Relaxed crystal structures

GdAl3(BO3)4 (R32), relaxed in PBE:
{"group": "R32", "cell": {"a": 9.38, "c": 7.346}, "sites": [["Gd", "3a", 0, 0, 0], ["Al", "9d", 0.5553, 0, 0], ["B", "3b", 0, 0, 0.5], ["B", "9e", 0.443, 0, 0.5], ["O", "9e", 0.5914, 0, 0.5], ["O", "9e", 0.8515, 0, 0.5], ["O", "18f", 0.0325, 0.2175, 0.1897]]}

Sc3AlO6 (R-3), relaxed in PBE:
{"group": "R-3", "cell": {"a": 8.739, "c": 10.184}, "sites": [["Sc", "18f", 0.042, 0.2677, 0.2056], ["Al", "3a", 0, 0, 0], ["Al", "3b", 0, 0, 0.5], ["O", "18f", 0.0267, 0.2028, 0.4012], ["O", "18f", 0.1847, 0.1578, 0.1163]]}

Sc3AlO6 (R3), relaxed in PBE:
{"group": "R3", "cell": {"a": 5.23, "c": 13.965}, "sites": [["Al", "3a", 0, 0, 0.155], ["Sc", "3a", 0, 0, 0.3659], ["Sc", "3a", 0, 0, 0.6482], ["Sc", "3a", 0, 0, 0.8612], ["O", "9b", 0.2828, -0.0116, 0.2499], ["O", "9b", 0.3391, 0.3015, 0.0889]]}

Sc3AlHf3O12 (R3), relaxed in PBE:
{"group": "R3", "cell": {"a": 9.251, "c": 8.672}, "sites": [["Al", "3a", 0, 0, 0], ["Sc", "9b", 0.1192, 0.4066, 0.0115], ["Hf", "9b", 0.8789, 0.6004, 0.983], ["O", "9b", 0.2015, 0.0395, 0.1071], ["O", "9b", 0.8071, 0.9695, 0.8837], ["O", "9b", 0.1535, 0.4525, 0.273], ["O", "9b", 0.8586, 0.5539, 0.7305]]}
